Relaxed structures: amorphous SiO2/HfO2 with an oxide layer of 75% Nb and 25% Ti

Each slab has the added oxide between SiO2 below and HfO2 above. Learned potentials melted, quenched and relaxed it. DFT then relaxed only its middle, for up to 12 steps.

A slab (Hf24Nb6O115Si24Ti2), relaxed in r2SCAN:
171
Lattice="10.5 0 0 0 10.5 0 0 0 30" pbc="T T F"
O 7.592 0.254 5.508
O 5.003 0.852 5.499
O 8.409 8.034 5.513
O 10.147 10.115 5.734
O 2.281 0.068 5.785
O 4.732 4.597 5.948
O 7.334 5.437 5.886
Si 8.635 9.6 6.036
O 6.743 2.852 6.054
Si 6.46 1.243 6.169
O 2.041 4.934 6.222
Si 3.574 0.929 6.297
O 3.147 2.494 6.252
O 9.927 5.965 6.319
Si 8.407 6.592 6.344
Si 6.264 4.363 6.504
Si 3.355 4.049 6.637
Si 0.918 10.482 6.683
Si 0.693 5.272 7.09
O 0.814 1.424 7.405
O 8.428 9.501 7.645
O 3.861 0.274 7.773
O 6.341 0.931 7.761
O 0.218 3.897 7.754
O 7.872 6.981 7.836
O 0.94 9.397 7.887
O 5.873 8.886 7.952
O 6.105 4.55 8.135
O 3.555 4.084 8.262
O 1.153 6.205 8.317
Si 7.405 8.448 8.341
Si 5.293 10.36 8.413
Si 0.314 2.493 8.495
O 9.287 2.164 8.889
Si 4.897 4.13 9.176
Si 0.492 9.512 9.474
O 1.389 2.471 9.689
O 0 8.024 9.769
Si 0.887 6.69 9.866
O 5.346 0 9.993
O 5.358 2.801 10.003
O 7.434 8.334 9.951
O 9.784 10.469 10.016
O 4.612 5.247 10.247
Si 9.18 1.444 10.346
O 2.4 6.87 10.425
O 1.774 9.812 10.401
O 4.905 7.669 10.719
O 7.651 1.575 10.806
Si 3.86 6.459 10.962
O 10.472 5.981 11.053
Si 6.339 2.416 11.243
Si 6.454 7.902 11.159
Si 1.228 2.475 11.31
O 10.114 2.188 11.471
Si 5.272 10.321 11.587
O 6.983 6.535 11.822
O 1.855 3.841 11.867
Si 2.255 10.203 11.904
O 2.073 1.31 12.018
O 6.697 3.792 11.998
O 3.82 9.848 11.965
O 6.361 9.23 12.106
O 5.597 1.307 12.245
O 3.704 5.934 12.484
Si 10.004 6.123 12.619
Si 7.219 5.177 12.658
O 8.819 5.036 12.833
O 1.588 9.478 13.154
O 9.535 7.467 13.448
Nb 2.441 4.856 13.454
O 0.827 5.723 13.469
O 6.446 5.333 14.082
O 3.743 0.106 14.468
O 4.731 2.873 14.532
O 1.932 3.26 14.493
Nb 5.197 1.031 14.929
O 2.992 5.686 15.035
Si 9.749 7.938 15.028
O 7.033 2.322 15.079
Hf 1.854 9.861 15.128
O 6.633 10.181 15.117
O 9.938 2.115 15.179
O 10.42 9.381 15.209
Nb 5.97 4.085 15.426
O 0.098 6.848 15.885
O 8.31 8.113 15.855
Nb 1.149 2.853 16.109
O 2.477 8.316 16.141
O 1.743 1.066 16.306
Nb 8.529 2.505 16.279
Hf 1.951 6.434 16.532
Ti 7.443 9.517 16.543
O 7.452 4.171 16.579
O 4.924 0.984 16.743
O 9.944 3.935 16.692
O 4.807 4.527 16.776
O 8.505 0.636 16.992
O 1.904 4.301 17.042
O 5.909 8.786 17.552
O 3.305 6.557 18.275
O 0.606 2.375 18.43
O 0.731 6.229 18.414
O 8.659 2.635 18.459
O 0.544 9.522 18.493
O 3.429 2.575 18.614
O 5.93 2.555 18.647
O 8.721 6.102 18.608
O 8.421 9.295 18.599
O 3.621 9.553 18.644
Hf 4.624 0.931 18.702
Hf 10.025 4.404 18.657
O 5.755 6.156 18.698
Nb 4.785 7.87 18.742
Hf 9.915 0.727 18.755
Hf 4.806 4.242 18.764
Hf 9.961 7.8 18.923
O 6.262 0.406 19.871
Hf 1.999 2.53 19.998
Hf 7.401 2.609 20.02
Hf 2.15 6.117 19.992
Hf 7.329 6.087 20.036
Hf 2.077 9.583 20.021
O 1.002 4.346 20.101
O 6.23 8.073 20.139
Ti 7.421 9.531 20.159
O 0.929 0.767 20.273
O 6.281 4.334 20.269
O 0.975 7.827 20.331
O 8.733 0.796 20.429
O 8.767 4.277 20.439
O 3.524 4.506 20.387
O 3.455 0.831 20.482
O 3.576 7.781 20.468
O 8.751 7.807 20.56
O 2.362 2.578 22.124
O 7.611 2.581 22.135
O 2.359 6.082 22.128
O 7.606 6.084 22.14
O 2.357 9.573 22.124
O 7.605 9.577 22.137
O 4.891 2.577 22.325
O 10.138 2.579 22.329
O 4.889 6.077 22.322
O 10.135 6.079 22.328
O 4.886 9.575 22.33
O 10.134 9.574 22.333
Hf 3.777 0.826 22.607
Hf 9.025 0.826 22.618
Hf 3.775 4.326 22.606
Hf 9.023 4.327 22.621
Hf 3.772 7.825 22.609
Hf 9.019 7.827 22.623
Hf 1.115 2.575 23.712
Hf 6.36 2.575 23.718
Hf 1.11 6.075 23.714
Hf 6.355 6.076 23.722
Hf 1.114 9.573 23.713
Hf 6.359 9.575 23.722
O 2.408 0.823 24.078
O 5.213 0.827 24.141
O 7.655 0.828 24.09
O 10.468 0.827 24.141
O 2.409 4.322 24.081
O 5.212 4.329 24.138
O 7.655 4.324 24.096
O 10.467 4.329 24.143
O 2.409 7.828 24.088
O 5.212 7.823 24.141
O 7.655 7.831 24.101
O 10.466 7.823 24.145

A slab (Hf24Nb6O115Si24Ti2), relaxed in r2SCAN:
171
Lattice="10.5 0 0 0 10.5 0 0 0 30" pbc="T T F"
O 1.678 7.81 5.377
O 2.26 10.498 5.609
O 1.025 2.388 5.819
O 9.948 6.637 5.842
O 1.518 5.007 5.874
O 4.038 8.484 6.029
O 7.526 5.428 6.148
Si 2.509 8.99 6.135
Si 1.042 6.544 6.158
Si 2.102 1.363 6.485
O 3.497 2.172 6.474
O 5.747 3.474 6.549
O 5.216 6.1 6.509
O 5.687 0.768 6.634
Si 0.705 3.779 6.594
O 9.637 4.157 6.567
Si 9.001 5.64 6.696
Si 6.244 4.941 6.995
Si 4.938 7.596 7.037
Si 4.978 2.168 7.089
O 6.199 8.6 7.309
O 2.074 9.091 7.687
O 1.365 6.654 7.757
Si 6.011 10.142 7.776
O 1.629 1.094 8.033
O 0.963 3.523 8.196
O 8.922 6.267 8.188
O 7.383 0.137 8.444
O 4.189 7.248 8.405
O 9.574 1.588 8.493
O 6.573 4.87 8.602
O 4.911 2.234 8.732
Si 1.471 7.997 8.683
Si 0.591 2.062 8.836
O 4.709 10.22 8.802
O 10.448 8.305 9.11
Si 8.236 1.189 9.312
O 7.404 2.573 9.384
Si 9.205 7.292 9.403
O 7.731 7.944 9.671
Si 4.58 0.993 9.773
Si 7.042 4.029 9.949
Si 3.85 7.272 9.945
O 2.357 7.885 10.034
O 0.869 2.05 10.445
O 3.144 0.812 10.485
O 3.161 3.315 10.586
O 3.841 5.81 10.557
O 5.05 8.141 10.558
O 8.427 4.511 10.724
O 9.727 6.655 10.786
Si 6.623 7.901 10.842
O 8.518 0.828 10.877
O 5.713 4.001 10.93
O 5.677 0.867 10.973
Si 2.338 2.046 11.154
Si 4.163 4.4 11.233
O 6.678 6.499 11.624
Si 9.479 5.358 11.709
O 6.935 9.112 11.818
Si 5.962 10.338 12.218
O 0.456 4.943 12.277
Si 8.253 1.345 12.401
O 7.673 2.842 12.63
O 2.388 1.929 12.78
O 3.569 4.496 12.756
O 4.532 9.886 12.803
O 2.603 7.346 12.934
O 9.689 1.166 13.13
O 8.671 5.79 13.08
Si 7.091 6.088 13.13
O 7.059 0.547 13.187
Hf 2.036 5.532 13.45
O 6.246 4.783 13.571
Ti 3.166 8.92 13.578
O 5.169 2.465 13.872
Si 6.643 3.222 13.856
O 1.497 9.689 13.873
O 6.55 7.192 14.191
Nb 0.281 0.45 14.476
Nb 3.414 2.087 14.497
O 4.015 8.374 15.049
O 3.642 5.755 15.105
O 1.297 1.71 15.188
O 7.426 3.056 15.23
O 3.762 0.478 15.296
O 1.212 5.202 15.275
Nb 5.268 6.486 15.475
O 9.579 10.134 15.674
O 3.218 3.305 15.855
O 6.581 10.096 16.091
O 6.152 5.139 16.261
Hf 4.747 9.621 16.5
Nb 2.245 4.777 16.781
Nb 8.229 10.039 17.03
O 5.122 7.568 17.104
Hf 7.183 3.486 17.156
O 8.344 1.65 17.35
O 5.516 2.43 17.406
O 8.159 8.214 17.439
O 2.575 6.499 17.696
O 1.008 4.115 17.91
O 8.717 4.716 18.045
O 4.055 10.267 18.222
O 3.722 4.533 18.532
O 9.488 10.314 18.574
O 6.793 0.025 18.744
O 6.399 5.314 18.688
O 10.231 6.585 18.849
Hf 8.06 6.697 18.84
O 1.29 9.042 18.752
Hf 4.592 6.464 18.875
Hf 5.184 1.49 19.064
Ti 8.663 1.456 19.205
Nb 1.486 7.251 19.266
O 7.175 2.64 19.409
Hf 10.155 4.506 19.53
O 3.126 1.77 19.565
O 6.218 7.625 19.552
O 9.944 2.558 19.738
O 3.432 7.887 19.769
Hf 3.003 9.971 20.029
O 8.56 8.191 20.233
Hf 3.195 3.697 20.256
Hf 10.226 9.429 20.326
Hf 6.516 4.27 20.401
O 1.502 5.127 20.394
Hf 6.814 9.323 20.354
O 5.032 2.887 20.602
O 8.363 5.326 20.617
O 4.946 10.453 20.712
O 1.292 0.184 20.807
O 8.44 0.256 20.8
O 4.771 5.437 20.75
O 1.006 7.867 20.929
O 3.108 4.249 22.433
O 6.61 4.249 22.434
O 10.11 4.25 22.436
O 3.11 9.499 22.422
O 6.607 9.501 22.423
O 10.11 9.504 22.421
O 3.109 1.525 22.617
O 6.609 1.525 22.62
O 10.109 1.53 22.618
O 3.11 6.773 22.628
O 6.611 6.773 22.626
O 10.11 6.776 22.616
Hf 1.358 0.41 22.904
Hf 4.858 0.409 22.902
Hf 8.359 0.412 22.903
Hf 1.359 5.658 22.917
Hf 4.859 5.659 22.918
Hf 8.36 5.658 22.918
Hf 3.109 2.991 24.012
Hf 6.609 2.991 24.014
Hf 10.11 2.992 24.016
Hf 3.11 8.247 24.009
Hf 6.611 8.248 24.009
Hf 10.11 8.246 24.003
O 1.359 1.842 24.435
O 4.858 1.842 24.433
O 8.359 1.842 24.437
O 1.36 4.284 24.389
O 4.858 4.284 24.387
O 8.358 4.284 24.391
O 1.355 7.097 24.438
O 4.86 7.097 24.441
O 8.363 7.098 24.438
O 1.358 9.537 24.375
O 4.857 9.538 24.376
O 8.356 9.537 24.372

A slab (Hf24Nb6O115Si24Ti2), relaxed in r2SCAN:
171
Lattice="10.5 0 0 0 10.5 0 0 0 30" pbc="T T F"
O 5.72 2.302 5.425
O 0.426 2.668 5.36
O 3.056 2.138 5.482
O 8.345 2.953 5.513
O 6.562 4.777 5.991
Si 6.883 3.196 6.12
Si 9.728 3.36 6.221
Si 4.426 1.811 6.273
Si 1.737 2.535 6.316
O 10.031 4.957 6.346
O 4.343 6.039 6.315
O 3.531 8.483 6.394
O 1.696 6.511 6.494
O 4.562 0.267 6.65
Si 3.181 6.99 6.895
Si 5.746 5.693 7.04
O 1.871 3.975 7.085
Si 0.891 5.282 7.186
O 1.403 1.349 7.392
O 6.633 6.939 7.528
Si 4.098 9.515 7.516
O 4.299 2.592 7.696
O 6.863 2.815 7.715
O 9.836 2.84 7.775
O 9.449 0.381 8.25
Si 0.095 1.511 8.348
O 5.412 4.876 8.401
O 5.341 8.984 8.405
Si 5.512 3.273 8.515
O 3.284 7.019 8.53
O 7.892 8.933 8.577
O 0.522 5.616 8.724
Si 6.588 8.017 8.732
O 2.936 9.624 8.668
Si 2.618 8.259 9.438
Si 8.585 10.083 9.416
O 1.029 8.253 9.701
O 0.65 1.63 9.861
O 5.453 2.982 10.072
O 6.603 7.11 10.062
O 7.388 0.401 10.182
Si 0.759 5.507 10.347
O 9.396 9.305 10.601
O 0.623 3.985 10.877
Si 10.474 8.156 10.943
O 3.272 8.292 10.901
Si 1.326 2.528 11.032
O 2.954 2.602 10.956
O 2.241 5.926 10.953
O 10.148 6.546 10.964
Si 4.54 2.45 11.284
Si 6.369 0.055 11.426
O 4.989 0.907 11.411
Si 6.065 7.457 11.534
O 5.817 9.041 11.453
Si 3.222 6.932 11.781
O 4.777 6.515 11.882
O 0.964 1.819 12.447
O 0.485 8.511 12.446
O 4.96 3.27 12.613
O 7.15 7.184 12.696
O 7.172 0.281 12.795
O 2.644 7.276 13.247
Si 1.442 8.243 13.735
Si 5.688 3.479 14.046
Nb 0.816 0.949 14.134
O 6.578 4.835 14.121
O 1.938 9.77 14.169
O 9.664 0.564 14.36
O 6.604 2.236 14.499
Nb 6.985 6.656 14.495
O 4.763 0.048 14.623
Nb 6.599 0.302 14.622
O 8.821 6.349 14.834
O 5.13 6.92 14.897
O 7.427 8.998 14.871
O 0.738 7.552 15.037
O 4.469 3.592 15.138
O 0.606 5.024 15.315
O 1.23 2.295 15.377
Si 10.1 6.3 15.828
Ti 3.595 9.986 16.044
O 3.176 8.122 16.209
O 7.032 0.389 16.532
O 6.936 7.22 16.6
Nb 0.62 3.68 16.659
Nb 4.967 7.362 16.772
Hf 8.063 9.012 16.828
O 1.819 10.069 16.774
O 9.857 7.65 16.897
O 5.204 9.255 16.904
O 9.685 2.476 17.029
Nb 4.408 3.697 17.012
Ti 1.279 8.17 17.026
O 9.673 5.191 17.107
O 5.355 5.298 17.192
O 9.536 10.27 17.248
O 3.793 0.848 17.338
O 2.471 3.791 17.26
O 5.593 2.501 17.62
O 1.786 6.528 17.637
Si 9.481 1.169 18.016
Hf 5.846 0.481 18.316
O 4.626 7.129 18.683
O 7.158 9.3 18.68
Hf 2.327 0.149 18.811
O 8.059 1.399 18.818
O 1.18 8.899 18.774
O 0.385 1.209 18.925
O 0.552 3.955 18.864
O 7.511 4.119 19.083
Hf 9.244 5.22 19.106
O 4.089 4.376 19.177
O 4.175 9.85 19.203
Hf 2.129 5.399 19.312
Hf 5.977 5.51 19.449
O 7.851 6.656 19.356
O 0.232 6.345 19.898
O 2.56 1.735 20.102
O 5.726 1.675 20.106
Hf 0.523 2.627 20.545
Hf 7.689 2.608 20.497
O 2.607 6.937 20.492
Hf 4.21 8.286 20.497
Hf 7.475 8.33 20.485
Hf 4.147 2.893 20.604
Hf 0.754 8.134 20.589
O 5.832 6.941 20.832
O 9.38 4.141 20.901
O 9.386 8.955 20.897
O 9.379 1.671 21.017
O 2.262 4.115 21.013
O 5.862 4.15 21.036
O 2.337 9.481 20.984
O 5.903 9.459 21.073
O 0.621 2.985 22.664
O 4.123 2.985 22.66
O 7.63 2.982 22.664
O 0.62 8.236 22.653
O 4.122 8.237 22.654
O 7.626 8.232 22.656
O 0.62 0.263 22.847
O 4.124 0.263 22.85
O 7.623 0.26 22.845
O 0.619 5.51 22.855
O 4.12 5.509 22.857
O 7.623 5.509 22.856
Hf 2.368 4.395 23.146
Hf 5.871 4.397 23.148
Hf 2.37 9.648 23.134
Hf 5.872 9.646 23.137
Hf 9.372 9.642 23.133
Hf 9.371 4.392 23.151
Hf 0.62 1.728 24.243
Hf 4.123 1.731 24.242
Hf 7.624 1.725 24.243
Hf 0.619 6.984 24.239
Hf 4.119 6.985 24.24
Hf 7.622 6.982 24.242
O 2.373 3.022 24.617
O 5.87 3.023 24.617
O 9.372 3.019 24.625
O 2.368 8.276 24.606
O 5.867 8.277 24.612
O 9.371 8.274 24.612
O 2.371 0.581 24.662
O 5.876 0.581 24.666
O 9.37 0.576 24.663
O 2.368 5.835 24.67
O 5.871 5.837 24.669
O 9.369 5.833 24.673

A slab (Hf24Nb6O115Si24Ti2), relaxed in r2SCAN:
171
Lattice="10.5 0 0 0 10.5 0 0 0 30" pbc="T T F"
O 8.34 2.939 5.421
O 9.342 5.638 5.66
O 2.795 9.296 5.851
O 4.373 0.968 6.009
O 0.444 3.66 6.019
O 0.24 7.899 5.984
Si 9.357 4.074 6.107
O 2.63 5.498 6.125
O 7.881 7.636 6.381
O 5.598 9.187 6.431
O 5.832 3.13 6.549
Si 9.432 7.019 6.528
O 2.979 3.093 6.626
Si 4.148 9.952 6.556
O 5.072 6.774 6.718
Si 1.552 8.604 6.724
Si 7.42 2.819 6.829
Si 1.805 4.212 6.751
Si 4.413 2.364 6.857
Si 6.339 7.835 6.995
Si 3.541 6.37 7.173
O 8.438 3.956 7.505
O 2.469 7.542 7.588
O 0.802 9.751 7.587
O 7.462 1.465 7.762
O 9.897 6.681 8.068
O 3.784 10.035 8.149
O 1.189 4.68 8.207
O 4.423 2.023 8.445
O 3.766 5.393 8.448
O 6.7 7.83 8.573
Si 0.62 0.262 8.826
O 9.77 1.144 8.813
O 1.883 1.278 8.827
Si 3.447 0.871 9.01
Si 0.252 5.694 9.068
Si 8.202 1.289 9.217
O 6.368 4.439 9.323
Si 4.862 5.029 9.639
O 9.572 4.892 9.804
O 7.535 0.04 10.006
Si 6.123 7.812 10.114
O 0.591 9.744 10.063
O 1.048 6.524 10.211
O 8.011 2.472 10.29
O 5.274 6.439 10.319
Nb 7.963 4.335 10.484
O 3.622 0.6 10.555
O 4.121 3.949 10.597
O 4.932 8.795 10.652
O 7.426 8.223 11.021
Si 7.712 9.79 11.47
Si 0.303 9.821 11.643
O 7.2 5.508 11.717
Si 1.335 6.98 11.766
O 1.822 3.637 11.881
O 2.909 7.426 11.856
O 9.251 10.174 11.897
Si 3.411 3.548 12.002
Si 3.066 0.616 12.059
Si 4.196 8.387 12.06
O 1.462 0.342 12.178
O 9.025 4.054 12.247
O 0.483 8.318 12.209
O 3.634 2.028 12.613
O 6.732 10.171 12.71
O 0.821 5.887 12.807
O 3.779 9.835 12.77
O 4.14 4.548 13.045
Hf 0.344 3.948 13.186
O 5.264 7.913 13.185
Ti 8.042 5.428 13.392
O 8.74 7.093 13.778
O 0.395 2.05 13.901
Ti 5.7 9.484 14.169
O 6.471 5.164 14.289
Si 4.883 4.941 14.407
O 9.234 4.496 14.609
O 1.43 7.79 14.693
O 9.524 9.817 14.719
Nb 10.019 7.969 14.878
O 4.913 0.67 14.989
O 4.001 6.071 15.125
O 1.139 4.289 15.285
O 6.988 9.413 15.408
O 1.791 10.277 15.428
Nb 0.939 1.348 15.518
O 4.707 3.681 15.452
O 4.145 8.803 15.473
Nb 2.869 7.458 15.836
Si 10.201 4.842 15.897
Nb 5.665 2.045 15.963
O 10.13 6.443 16.01
O 7.449 1.525 16.066
O 2.548 2.063 16.191
Nb 8.485 10.363 16.36
O 9.974 1.027 16.69
O 9.423 8.583 16.725
Hf 3.493 10.462 16.822
Hf 2.818 4.077 16.887
O 9.8 4.17 17.25
O 2.336 6.11 17.193
O 2.443 8.554 17.38
O 4.832 1.694 17.457
O 4.88 9.706 17.983
O 4.33 4.372 18.16
O 1.827 3.442 18.335
O 8.167 10.021 18.313
O 2.617 0.293 18.608
O 7.703 3.525 18.743
O 7.902 6.697 18.724
Hf 9.349 8.165 18.737
O 0.133 6.62 18.85
Hf 9.191 4.926 19.026
Hf 2.04 7.468 19.014
O 3.944 6.751 19.32
O 0.556 9.007 19.388
Si 4.188 5.175 19.544
Hf 4.363 10.231 19.782
O 5.837 1.179 20.003
Hf 7.395 10.336 20.227
Hf 1.47 0.036 20.316
O 0.366 1.572 20.297
Hf 6.781 3.063 20.303
Hf 1.518 3.19 20.27
O 0.042 4.385 20.281
O 5.645 5.04 20.286
Hf 6.722 6.846 20.349
O 5.897 8.837 20.311
O 2.96 8.849 20.529
O 3.077 4.667 20.615
O 8.422 8.503 20.631
O 3.096 1.357 20.782
O 8.19 1.593 20.776
O 8.063 5.163 20.791
O 1.833 3.284 22.385
O 7.085 3.284 22.375
O 1.834 6.783 22.387
O 7.085 6.784 22.375
O 1.833 10.286 22.386
O 7.084 10.285 22.376
O 4.359 3.28 22.581
O 9.611 3.281 22.576
O 4.359 6.779 22.579
O 9.612 6.781 22.574
O 4.359 10.28 22.581
O 9.611 10.28 22.577
Hf 3.246 1.53 22.873
Hf 8.498 1.53 22.861
Hf 3.246 5.029 22.872
Hf 8.498 5.031 22.86
Hf 3.247 8.53 22.871
Hf 8.498 8.53 22.86
Hf 0.581 3.279 23.968
Hf 5.835 3.279 23.962
Hf 0.58 6.779 23.968
Hf 5.835 6.779 23.962
Hf 0.581 10.279 23.968
Hf 5.835 10.279 23.963
O 1.875 1.533 24.345
O 7.128 1.532 24.333
O 1.875 5.03 24.344
O 7.128 5.032 24.331
O 1.876 8.532 24.342
O 7.127 8.531 24.33
O 4.688 1.529 24.394
O 9.934 1.53 24.388
O 4.688 5.03 24.393
O 9.934 5.031 24.39
O 4.688 8.529 24.393
O 9.934 8.529 24.39

A slab (Hf24Nb6O115Si24Ti2), relaxed in r2SCAN:
171
Lattice="10.5 0 0 0 10.5 0 0 0 30" pbc="T T F"
O 6.88 1.986 5.497
O 9.453 3.037 5.486
O 0.9 5.006 5.59
O 8.8 5.603 5.711
O 7.811 8.13 5.732
O 8.746 0.333 5.87
O 3.539 5.602 5.888
O 6.226 5.941 5.99
O 4.389 0.881 6.149
Si 8.409 1.913 6.073
Si 9.922 4.499 6.106
O 1.839 7.519 6.101
O 4.967 3.49 6.196
Si 7.684 6.596 6.333
Si 5.539 1.998 6.42
Si 2.026 5.938 6.354
O 10.185 8.838 6.419
O 2.057 10.131 6.401
Si 4.941 5.082 6.506
Si 8.664 9.329 6.48
Si 1.22 8.806 6.843
Si 3.386 0.126 7.191
O 8.416 2.32 7.644
O 10.035 4.465 7.735
O 7.998 6.759 7.948
O 3.985 9.291 7.876
O 5.978 1.661 7.965
O 1.813 5.718 7.955
O 8.048 9.364 8
O 4.933 5.23 8.11
O 3.024 1.074 8.434
O 1.68 3.224 8.532
O 1.264 8.725 8.465
Si 0.859 4.606 8.649
O 5.887 7.891 8.659
Si 7.259 2.281 8.759
Si 7.469 8.053 8.8
Si 4.512 8.521 9.178
Si 2.784 2.381 9.317
O 6.739 3.707 9.341
Si 5.231 4.323 9.41
O 4.198 3.101 9.497
Si 0.229 9.007 9.68
O 10.303 0.06 9.855
O 7.919 1.405 9.942
O 3.593 7.399 9.888
O 0.628 4.606 10.255
O 7.505 8.283 10.424
O 5.106 9.49 10.403
O 10.217 7.834 10.486
Si 9.284 1.032 10.742
O 4.993 5.236 10.701
O 2.094 2.244 10.77
O 10.057 2.379 11.195
Si 0.906 3.286 11.222
Si 4.151 6.532 11.175
Si 6.191 8.677 11.353
O 5.291 7.429 11.922
O 8.778 0.21 12.016
O 2.881 6.103 12.053
O 1.409 3.904 12.621
O 6.729 9.385 12.71
Si 7.668 0.259 13.194
O 6.462 1.361 13.234
Si 1.919 5.366 13.151
O 0.536 6.163 13.458
O 3.376 1.33 13.65
O 8.505 4.682 13.876
O 8.822 1.713 14.049
O 8.652 7.467 14.214
Nb 5.023 2.066 14.265
O 5.095 3.868 14.259
O 0.824 0.678 14.507
O 2.755 5.298 14.512
O 8.115 10.015 14.592
Nb 9.639 6.067 14.737
Si 2.372 0.981 14.911
O 6.046 6.571 14.87
Nb 6.879 8.217 14.937
Nb 8.705 3.261 15.056
O 5.369 9.312 15.174
Ti 9.74 0.291 15.323
O 10.463 3.853 15.424
Hf 4.407 5.5 15.507
O 2.922 10.195 15.71
O 2.394 2.398 15.77
O 4.917 1.569 16.003
O 0.496 6.856 16.093
O 7.352 2.865 16.304
O 8.629 5.462 16.385
O 3.932 7.329 16.372
O 10.089 9.379 16.35
Ti 4.17 9.071 16.569
O 9.569 1.566 16.665
O 7.405 8.359 16.653
O 4.34 4.244 17.002
Hf 0.744 2.859 17.067
Nb 0.596 8.108 17.389
Hf 3.791 2.434 17.54
O 2.376 9.024 17.837
O 1.925 1.585 18.026
O 1.675 4.314 18.122
O 5.346 9.442 18.134
Hf 7.748 2.106 18.157
O 9.549 3.548 18.259
Hf 8.207 5.447 18.313
O 9.166 7.435 18.324
O 5.536 1.84 18.538
Hf 7.452 8.649 18.667
O 7.869 0.135 18.797
O 6.6 6.751 18.811
O 7.024 3.884 18.899
O 1.02 7.041 18.883
O 0.262 9.984 18.85
Si 2.521 4.794 19.426
O 3.5 6.062 19.478
Nb 2.194 9.878 19.533
O 3.592 3.513 19.564
O 3.407 0.78 19.881
Hf 5.206 10.494 19.983
O 8.77 2.034 20.119
O 9.248 5.385 20.121
Hf 5.492 3.403 20.189
Hf 10.223 3.43 20.242
Hf 5.046 7.027 20.208
O 3.698 8.809 20.176
Hf 9.621 0.173 20.321
Hf 10.129 7.248 20.266
O 8.826 8.769 20.432
O 1.375 4.86 20.627
O 6.254 8.759 20.585
O 0.727 1.659 20.691
O 6.185 1.638 20.842
O 5.936 5.267 20.823
O 1.076 8.812 20.822
O 5.043 3.469 22.377
O 10.293 3.464 22.368
O 5.043 6.969 22.375
O 10.291 6.968 22.368
O 5.045 10.472 22.376
O 10.293 10.469 22.372
O 2.323 3.471 22.564
O 7.572 3.471 22.57
O 2.323 6.969 22.568
O 7.572 6.972 22.575
O 2.324 10.468 22.567
O 7.574 10.474 22.57
Hf 1.209 1.718 22.849
Hf 6.458 1.722 22.859
Hf 1.21 5.218 22.85
Hf 6.46 5.221 22.86
Hf 1.21 8.719 22.852
Hf 6.461 8.723 22.858
Hf 3.794 3.469 23.959
Hf 9.048 3.469 23.957
Hf 3.797 6.968 23.96
Hf 9.05 6.969 23.96
Hf 3.796 10.469 23.959
Hf 9.048 10.471 23.959
O 5.094 1.719 24.336
O 10.346 1.72 24.328
O 5.095 5.22 24.335
O 10.346 5.217 24.325
O 5.094 8.719 24.332
O 10.346 8.714 24.328
O 2.651 1.721 24.375
O 7.903 1.722 24.384
O 2.651 5.219 24.381
O 7.905 5.22 24.386
O 2.652 8.72 24.382
O 7.904 8.725 24.386
